Relaxed structures: amorphous Sb31Si19Ga14Te36

A learned potential made each cell by melting and quenching, and DFT then relaxed it at 0 K.

A cell of the glass, with its volume free (Ga14Sb30Si19Te35), relaxed in r2SCAN+rVV10:
98
Lattice="14.5218 0 0 0 14.5218 0 0 0 14.5218" pbc="T T T"
Sb 13.113 11.107 0.005
Ga 6.163 12.19 0.27
Sb 1.957 7.101 0.63
Te 4.686 6.396 0.786
Si 4.29 13.483 0.996
Si 13.548 13.454 1.029
Si 2.506 11.938 1.339
Sb 9.578 5.012 1.394
Si 9.216 10.486 1.371
Te 10.885 1.745 1.628
Ga 9.541 12.841 1.588
Sb 6.417 2.821 1.953
Te 6.792 10.373 2.043
Te 12.417 7.732 2.124
Si 11.605 13.929 2.274
Te 8.125 7.106 2.548
Si 0.69 12.782 2.52
Te 3.381 9.916 2.665
Sb 13.474 3.39 2.924
Sb 1.008 5.532 2.885
Ga 10.19 8.943 2.872
Sb 5.123 0.379 3.049
Si 8.703 1.86 2.989
Te 13.971 10.73 3.241
Sb 3.432 4.188 3.407
Te 7.925 14.001 3.609
Sb 11.315 5.191 3.708
Te 1.668 14.311 4.243
Sb 4.412 6.669 4.449
Ga 1.404 9.437 4.381
Sb 6.912 5.166 4.607
Te 11.725 14.002 4.847
Te 9.546 3.096 5.032
Sb 0.498 7.057 5.238
Sb 10.478 10.089 5.296
Sb 4.409 11.657 5.292
Ga 14.091 0.511 5.709
Sb 2.758 2.707 5.795
Te 13.942 3.121 5.774
Sb 6.372 9.503 5.781
Te 5.711 2.675 6.02
Ga 7.953 7.092 6.1
Sb 8.252 11.566 6.331
Sb 12.779 11.545 6.375
Si 2.776 6.642 6.489
Sb 10.507 7.593 6.644
Sb 2.144 10.62 6.727
Te 2.612 4.568 7.897
Si 3.148 8.497 7.915
Te 13.722 8.837 7.857
Te 0.235 14.019 8.033
Si 5.448 8.895 8.133
Te 4.26 12.526 8.065
Te 6.653 14.078 8.294
Te 10.797 0.39 8.433
Te 6.604 6.532 8.37
Te 10.931 4.847 8.508
Ga 11.244 12.264 8.454
Ga 5.862 2.086 8.573
Si 9.227 10.993 8.686
Sb 13.743 5.579 8.906
Si 9.912 8.753 8.91
Ga 13.107 0.607 9.746
Te 7.848 3.172 9.814
Si 12.099 8.942 9.785
Si 8.152 7.732 10.104
Te 3.889 1.964 10.322
Ga 6.367 9.375 10.314
Ga 9.119 0.972 10.386
Te 14.14 3.02 10.403
Sb 2.166 8.685 10.399
Te 12.898 11.29 10.431
Si 7.216 14.052 10.808
Te 7.927 11.493 10.903
Sb 4.55 5.352 11.047
Si 10.953 5.459 10.951
Sb 1.687 5.863 10.987
Sb 12.924 7.111 11.395
Te 8.694 6.064 11.937
Te 4.57 8.2 11.929
Si 5.426 0.787 12.016
Ga 12.11 3.647 11.993
Si 12.543 14.504 12.089
Sb 1.488 13.653 12.264
Te 10.564 1.573 12.52
Te 4.72 11.669 12.535
Sb 11.293 12.246 12.568
Si 3.889 13.99 13.258
Te 6.69 2.64 13.515
Ga 4.606 4.412 13.541
Ga 1.193 5.072 13.594
Sb 1.418 11.078 13.594
Te 9.429 9.281 13.69
Sb 14.291 0.773 13.872
Te 8.161 13.727 14.032
Te 2.572 2.899 14.09
Te 13.197 4.444 14.277
Sb 11.103 6.941 14.264

A cell of the glass, with its volume free (Ga14Sb32Si19Te37), relaxed in r2SCAN+rVV10:
102
Lattice="14.7431 0 0 0 14.7431 0 0 0 14.7431" pbc="T T T"
Ga 1.225 6.942 0.023
Sb 9.757 10.304 0.054
Te 14.127 12.886 0.207
Si 8.512 8.056 0.478
Te 14.242 5.129 0.647
Te 6.123 12.344 0.647
Te 3.54 5.572 0.946
Te 1.592 9.333 0.883
Te 8.638 0.877 1.123
Sb 2.751 1.341 1.074
Sb 9.458 3.715 1.112
Te 12.608 2.114 1.497
Sb 10.565 6.72 1.691
Si 5.965 6.016 1.778
Si 6.758 8.243 2.036
Sb 11.714 9.353 1.98
Sb 4.794 10.124 2.055
Ga 4.651 14.184 2.129
Sb 0.652 0.237 2.663
Ga 10.633 0.933 2.848
Sb 2.34 12.695 3.053
Te 11.554 13.243 3.204
Ga 8.457 3.918 3.581
Sb 13.98 7.066 3.605
Sb 8.872 12.237 3.618
Te 5.896 4.517 3.824
Te 6.386 0.393 3.97
Ga 7.971 8.405 4.159
Te 9.648 6.224 4.39
Sb 10.219 9.859 4.369
Te 3.271 7.902 4.506
Te 2.417 1.602 4.635
Sb 0.881 4.907 4.563
Te 5.757 11.32 4.641
Te 0.249 11.389 4.731
Ga 0.837 8.804 4.844
Te 9.671 2.064 5.025
Sb 13.038 3.569 4.954
Si 2.833 13.953 5.315
Si 5.136 13.728 5.596
Sb 12.353 7.57 5.969
Sb 11.402 14.043 6.096
Te 13.838 1.044 6.163
Ga 4.662 9.285 6.199
Si 6.913 8.443 6.341
Te 8.621 12.428 6.504
Ga 1.441 12.736 6.917
Sb 7.398 5.991 6.99
Te 4.156 3.524 7.309
Sb 12.899 5.099 7.36
Sb 1.052 5.733 7.377
Te -0.001 8.461 7.431
Sb 12.576 11.661 7.377
Ga 8.149 9.982 7.708
Te 3.115 10.721 7.899
Sb 6.139 14.061 8.024
Sb 10.264 3.83 8.429
Si 5.364 5.402 8.491
Te 10.473 8.983 8.636
Si 14.4 13.067 8.629
Te 10.619 0.413 8.742
Ga 13.305 0.511 8.823
Sb 9.235 6.501 9.188
Te 3.974 7.384 9.196
Si 5.005 11.941 9.161
Sb 4.688 1.532 9.337
Sb 10.496 12.259 9.31
Te 2.024 0.623 9.414
Sb 0.979 3.254 9.436
Te 7.726 2.813 9.661
Si 6.772 10.455 9.674
Si 13.59 2.221 10.491
Si 6.355 4.763 10.464
Si 11.705 3.595 10.6
Si 5.932 8.412 10.583
Te 12.507 5.98 10.975
Si 14.519 12.529 10.954
Si 7.506 6.723 11.143
Te 3.774 12.284 11.317
Te 0.457 10.159 11.42
Te 7.92 11.443 11.718
Te 12.033 12.58 11.665
Sb 8.991 0.405 11.793
Ga 1.888 4.171 11.757
Te 1.62 6.802 12.118
Te 4.605 3.982 12.192
Sb 10.116 2.983 12.564
Te 11.073 9.155 12.59
Si 13.928 1.467 12.697
Ga 5.915 12.856 12.691
Te 6.373 0.687 12.824
Ga 0.365 14.094 12.76
Te 5.249 8.684 13.031
Ga 4.013 6.4 13.186
Te 2.86 0.027 13.379
Sb 11.027 6.421 13.37
Si 8.383 6.595 13.354
Si 11.897 1.526 13.869
Sb 0.867 3.041 13.99
Sb 14.113 10.191 14.068
Sb 10.434 14.13 14.11
Sb 7.128 4.645 14.569

A cell of the glass, with its volume free (Ga14Sb30Si19Te35), relaxed in r2SCAN+rVV10:
98
Lattice="14.4596 0 0 0 14.4596 0 0 0 14.4596" pbc="T T T"
Sb 2.547 10.017 0.236
Ga 6.661 0.858 0.721
Te 9.158 9.688 0.727
Si 4.214 6.277 0.861
Ga 9.48 12.366 1.085
Sb 1.353 12.555 1.132
Sb 5.493 11.477 1.289
Si 4.285 0.6 1.404
Ga 0.461 7.147 1.401
Te 6.311 7.356 1.806
Si 7.361 13.27 1.791
Sb 12.924 5.409 1.86
Te 7.893 2.934 2.028
Sb 0.767 3.595 2.103
Sb 10.517 7.131 2.243
Si 3.638 13.007 2.337
Te 11.72 12.297 2.428
Te 13.928 1.001 2.498
Sb 10.745 1.94 2.689
Te 14.058 9.328 2.725
Te 2.574 6.296 2.781
Te 3.976 2.377 3.268
Si 11.899 8.534 3.965
Si 7.447 14.052 3.992
Te 8.081 10.314 4.133
Ga 6.651 1.863 4.158
Sb 8.889 5.408 4.247
Sb 5.972 5.931 4.232
Ga 10.715 10.649 4.166
Te 4.171 9.663 4.291
Si 3.175 13.141 4.624
Sb 9.953 14.368 4.572
Sb 11.807 3.884 4.7
Ga 1.436 9.733 4.722
Si 0.512 1.483 4.776
Si 2.774 0.945 5.037
Sb 0.342 4.067 4.975
Te 0.842 12.253 5.078
Ga 7.023 12.395 5.643
Si 4.683 11.776 5.772
Sb 12.365 7.013 6.094
Te 0.878 7.79 6.34
Sb 5.377 7.921 6.304
Te 7.331 3.2 6.366
Ga 7.909 8.965 6.38
Ga 9.25 1.363 6.621
Te 9.397 6.783 6.625
Sb 13.672 0.245 6.655
Te 11.522 11.083 6.676
Te 3.506 4.513 6.829
Ga 3.313 1.917 7.154
Te 11.661 2.442 7.159
Si 9.341 10.386 7.794
Si 7.986 12.276 7.888
Te 5.513 0.853 8.141
Sb 3.802 10.965 8.054
Te 14.204 4.789 8.349
Te 1.221 0.948 8.528
Ga 0.36 8.785 8.772
Te 0.274 11.436 8.932
Te 9.108 14.376 8.888
Ga 2.223 5.126 9.04
Te 12.322 7.775 9.099
Sb 12.118 12.982 9.136
Sb 6.228 11.335 9.584
Te 10.487 4.763 9.74
Si 10.372 9.388 9.656
Sb 4.144 13.358 9.672
Te 2.438 7.617 9.922
Sb 6.251 8.1 10.059
Te 5.813 5.142 10.242
Sb 12.951 3.394 10.433
Te 2.725 3.253 10.869
Si 8.763 8.195 10.925
Si 11.053 11.282 10.883
Sb 7.8 3.176 11.177
Te 13.786 14.376 11.38
Ga 0.586 11.98 11.521
Si 9.725 6.217 11.683
Sb 8.761 12.212 11.707
Sb 2.991 10.885 12.025
Si 4.055 4.928 12.169
Te 6.489 1.086 12.52
Ga 8.691 9.777 12.74
Te 0.055 4.181 12.779
Te 5.503 8.474 12.785
Te 12.787 10.827 12.781
Te 11.655 7.233 12.952
Si 3.414 6.989 13.208
Sb 4.855 12.776 13.158
Sb 8.399 4.832 13.449
Sb 0.975 7.96 13.366
Te 10.708 3.184 13.53
Sb 9.911 14.053 13.5
Sb 2.665 0.081 13.826
Sb 12.662 13.444 13.828
Si 12.409 5.006 13.858
Te 4.753 3.944 14.396

A cell of the glass, with its volume free (Ga14Sb32Si19Te37), relaxed in r2SCAN+rVV10:
102
Lattice="14.7848 0 0 0 14.7848 0 0 0 14.7848" pbc="T T T"
Te 7.086 3.898 0.016
Sb 0.482 6.016 0.443
Te 6.218 14.617 0.42
Te 13.968 0.69 0.47
Te 10.983 6.275 0.525
Si 1.499 8.456 0.469
Ga 2.944 5.088 0.762
Te 2.979 2.458 0.964
Si 3.753 8.395 0.996
Si 8.62 14.052 1.163
Te 12.669 9.642 1.281
Ga 5.599 2.317 1.437
Te 4.077 10.85 1.495
Ga 7.063 6.058 1.572
Sb 12.195 4.129 1.963
Ga 0.453 10.053 1.953
Sb 12.692 13.269 1.959
Te 9.496 1.395 2.326
Te 8.956 11.938 2.43
Te 4.521 6.47 2.527
Te 2.304 13.79 2.483
Sb 0.782 1.355 2.655
Ga 9.25 6.363 2.655
Si 0.272 12.361 2.783
Te 14.327 5.621 3.088
Te 6.327 3.355 3.847
Sb 11.793 0.571 3.871
Te 9.429 8.667 3.864
Sb 12.241 8.86 3.898
Te 1.606 8.55 4.07
Ga 3.645 10.23 4.066
Te 10.496 4.533 4.17
Ga 7.691 1.119 4.308
Ga 7.201 11.898 4.408
Te 5.803 14.129 4.377
Te 6.118 9.501 4.611
Te 11.889 11.635 4.692
Te 2.572 3.667 5.089
Sb 14.711 12.048 5.354
Te 2.985 12.148 5.767
Ga 10.546 14.109 5.889
Sb 4.82 2.545 6.209
Sb 3.84 7.09 6.541
Sb 14.613 9.373 6.599
Te 8.783 12.232 6.625
Sb 14.425 14.613 6.634
Te 8.78 1.508 6.674
Sb 1.063 3.815 7.54
Ga 2.135 10.358 7.545
Sb 1.137 6.748 7.64
Te 9.035 8.042 7.763
Sb 10.473 4.727 7.882
Sb 7.142 14.296 7.917
Sb 5.027 4.973 8.145
Sb 12.058 13.955 8.09
Te 3.481 0.133 8.24
Si 4.058 9.102 8.215
Te 5.739 11.024 8.156
Sb 12.511 10.462 8.501
Sb 11.719 2.07 8.682
Si 1.123 14.187 8.718
Sb 12.649 6.129 9.043
Si 11.148 8.301 9.282
Si 2.96 3.933 9.39
Te 1.602 11.863 9.736
Sb 14.116 2.846 9.985
Te 8.669 4.103 10.003
Si 7.766 8.234 9.978
Si 1.773 7.225 10.158
Ga 3.581 1.808 10.306
Si 3.933 8.102 10.275
Si 7.018 10.428 10.25
Si 14.239 10.618 10.424
Sb 9.383 11.585 10.436
Sb 5.94 6.389 10.529
Si 0.24 0.493 10.611
Sb 8.445 14.372 10.616
Ga 10.06 1.862 10.775
Si 0.406 8.704 11.369
Te 5.822 2.342 11.508
Sb 1.817 5.036 11.488
Sb 9.842 8.225 11.522
Ga 12.191 5.668 11.629
Te 12.969 14.287 11.699
Te 4.481 13.024 12.022
Si 5.74 10.859 12.178
Te 2.031 0.989 12.254
Si 3.974 9.318 12.257
Ga 6.388 14.741 12.332
Te 13.441 3.463 12.691
Sb 9.8 5.074 12.74
Te 13.22 7.897 12.718
Sb 13.334 11.667 12.651
Si 1.766 9.527 13.124
Sb 4.237 5.195 13.168
Sb 9.788 10.85 13.177
Sb 10.893 2.379 13.292
Si 4.657 7.709 13.77
Te 1.11 11.916 13.773
Te 10.008 13.773 13.932
Te 7.199 7.758 14.063
Sb 7.126 10.629 14.386

A cell of the glass, with its volume free (Ga14Sb30Si19Te35), relaxed in r2SCAN+rVV10:
98
Lattice="14.5628 0 0 0 14.5628 0 0 0 14.5628" pbc="T T T"
Ga 2.317 13.829 0.054
Te 4.96 14.306 0.51
Te 8.867 4.711 0.623
Te 2.547 8.694 0.573
Sb 7.403 2.324 0.697
Ga 11.978 8.899 0.828
Sb 12.853 14.189 0.819
Si 4.711 4.651 0.921
Si 6.692 6.004 0.864
Sb 11.59 2.15 1.335
Ga 4.015 2.304 1.271
Sb 5.729 10.176 1.532
Sb 0.895 5.251 1.608
Ga 0.237 1.023 1.947
Si 8.185 9.312 2.064
Te 11.965 6.684 2.219
Te 12.114 11.035 2.211
Te 1.615 13.161 2.596
Si 7.281 7.254 2.81
Sb 3.39 5.863 2.853
Si 4.065 13.842 2.891
Ga 0.243 3.12 3.248
Si 14.332 6.863 3.264
Sb 8.987 13.682 3.449
Sb 11.759 0.17 3.453
Si 4.183 1.515 3.539
Te 0.745 9.139 3.513
Te 8.304 1.996 3.584
Sb 5.016 8.252 3.629
Sb 5.862 12.157 3.668
Sb 9.799 10.412 3.849
Ga 10.634 7.859 4.286
Te 8.672 6.113 4.589
Si 6.063 1.957 4.877
Te 2.183 2.205 4.959
Te 12.917 3.524 5.116
Ga 3.263 4.627 5.261
Ga 13.875 5.946 5.402
Te 13.055 12.117 5.746
Ga 14.142 9.781 5.792
Sb 4.456 10.882 5.783
Sb 7.223 9.878 5.928
Sb 5.793 4.351 5.989
Si 8.526 13.714 6.071
Te 12.283 7.84 6.38
Si 6.493 0.274 6.488
Sb 4.153 13.651 6.678
Te 1.505 5.85 6.913
Te 10.581 0.346 6.962
Si 8.129 11.795 7.373
Te 1.488 9.743 7.598
Sb 0.251 3.22 7.713
Te 4.832 7.102 7.736
Te 8.703 3.013 7.931
Te 0.814 14.406 8.037
Ga 7.028 8.41 8.106
Sb 4.519 3.06 8.189
Sb 10.411 10.856 8.171
Si 6.667 1.612 8.416
Ga 13.429 12.592 8.35
Te 9.241 6.862 8.506
Si 11.163 13.273 8.821
Te 12.409 3.864 8.981
Si 6.779 12.076 9.3
Sb 4.183 12.44 9.275
Si 7.887 4.874 9.439
Sb 13.411 7.639 9.604
Sb 5.293 5.299 9.849
Sb 14.433 10.454 9.752
Te 6.432 9.753 10.25
Ga 1.29 0.91 10.363
Te 1.608 3.589 10.396
Si 6.544 0.776 10.608
Si 10.135 13.872 10.845
Sb 10.786 7.605 10.893
Sb 9.682 10.317 10.928
Si 7.839 13.383 10.97
Te 4.119 0.061 11.129
Te 2.752 8.566 11.225
Ga 13.636 3.301 11.26
Sb 10.611 1.76 11.748
Sb 8.922 4.253 11.76
Te 13.705 0.755 11.89
Te 6.469 2.827 12.161
Sb 14.534 6.738 12.191
Sb 11.563 12.158 12.25
Te 1.406 12.489 12.608
Te 12.619 4.818 13.112
Ga 1.511 9.961 13.121
Te 7.266 12.195 13.106
Te 13.379 9.184 13.151
Si 3.789 7.514 13.293
Te 3.391 5.035 13.358
Te 6.35 7.609 13.443
Sb 9.655 0.782 14.312
Te 1.764 1.87 14.387
Te 9.489 9.069 14.407
Sb 9.791 12.151 14.533

A cell of the glass, with its volume free (Ga14Sb32Si19Te37), relaxed in r2SCAN+rVV10:
102
Lattice="14.6738 0 0 0 14.6738 0 0 0 14.6738" pbc="T T T"
Sb 7.168 9.929 0.013
Sb 9.116 12.022 0.207
Te 2.328 4.857 0.254
Sb 5.676 5.145 0.366
Te 8.485 5.49 0.596
Sb 3.768 13.18 0.642
Te 14.365 12.034 0.754
Te 11.535 0.051 0.858
Sb 12.897 4.13 0.991
Sb 10.236 2.713 1.286
Ga 8.582 8.002 1.419
Sb 7.576 0.741 1.55
Te 11.313 8.365 1.548
Te 3.115 1.093 1.817
Te 0.433 8.046 2.099
Si 2.481 6.477 2.234
Sb 6.238 12.877 2.271
Te 4.808 7.468 2.395
Sb 5.746 2.764 2.556
Sb 10.044 11.261 2.799
Ga 14.21 5.616 3.034
Ga 12.07 14.572 3.48
Te 14.101 1.508 3.87
Te 8.199 8.376 3.996
Te 1.703 12.635 3.954
Si 3.103 0.002 4.103
Te 7.854 4.195 4.062
Te 1.831 4.995 4.148
Te 11.88 5.41 4.159
Ga 6.481 6.451 4.332
Te 12.53 12.056 4.344
Te 9.863 0.795 4.604
Sb 8.63 12.921 4.64
Te 5.392 13.931 4.84
Te 5.222 10.38 5.12
Sb 5.939 2.34 5.397
Sb 12.458 2.993 5.572
Te 2.777 1.821 5.851
Ga 2.912 11.319 5.944
Te 1.638 8.957 5.978
Ga 10.564 12.093 6.219
Te 5.083 5.984 6.478
Te 12.223 8.336 6.495
Ga 4.215 8.475 6.628
Sb 14.207 13.161 6.676
Sb 10.096 5.231 7.165
Te 14.349 4.081 7.353
Si 10.53 9.999 7.389
Te 8.186 9.007 7.467
Sb 8.772 2.732 7.661
Sb 1.938 0.113 8.024
Ga 14.298 9.063 7.956
Sb 11.677 13.865 7.964
Si 3.09 12.437 8.102
Si 14.396 11.381 8.66
Te 6.059 0.494 8.804
Sb 5.617 12.316 8.821
Sb 1.356 7.291 9.005
Sb 12.119 4.384 9.095
Te 4.803 9.18 9.116
Sb 8.98 6.966 9.195
Sb 10.878 1.712 9.377
Te 3.471 3.579 9.383
Si 3.776 1.082 9.656
Si 10.828 10.454 9.655
Sb 6.143 5.862 9.753
Si 1.754 11.548 9.831
Si 12.472 12.086 9.775
Te 14.254 1.28 10.099
Sb 7.505 3.29 10.262
Si 2.55 9.275 10.296
Sb 11.463 8.063 10.436
Sb 8.803 11.793 10.534
Ga 1.318 3.213 10.83
Te 0.225 5.626 11.24
Te 9.65 4.531 11.697
Te 5.157 11.913 11.681
Si 1.655 13.001 11.747
Si 3.224 0.148 11.793
Sb 7.528 9.548 11.787
Si 12.484 12.923 11.947
Si 14.351 14.292 12.068
Te 8.927 0.725 12.249
Te 14.388 9.53 12.323
Ga 3.29 8.237 12.399
Te 5.674 6.869 12.501
Ga 10.119 13.007 12.489
Sb 9.782 8.112 12.712
Sb 13 2.965 12.916
Te 5.771 3.014 13.025
Te 2.122 2.071 13.069
Si 4.997 14.025 13.092
Si 1.691 6.587 13.165
Si 10.409 2.632 13.283
Si 12.924 11.231 13.505
Ga 1.557 11.424 13.616
Si 6.756 0.83 13.744
Ga 10.925 10.055 14.11
Sb 12.059 6.42 14.217
Ga 14.461 7.568 14.2
Sb 14.288 0.828 14.4
Te 3.375 9.813 14.552
